Relaxed crystal structures

Co2Si (Pnma), relaxed in revTPSS:
{"group": "Pnma", "cell": {"a": 4.798, "b": 3.679, "c": 6.953}, "sites": [["Co", "4c", 0.0374, 0.25, 0.2204], ["Co", "4c", 0.1736, 0.25, 0.5645], ["Si", "4c", 0.1977, 0.25, 0.8956]]}
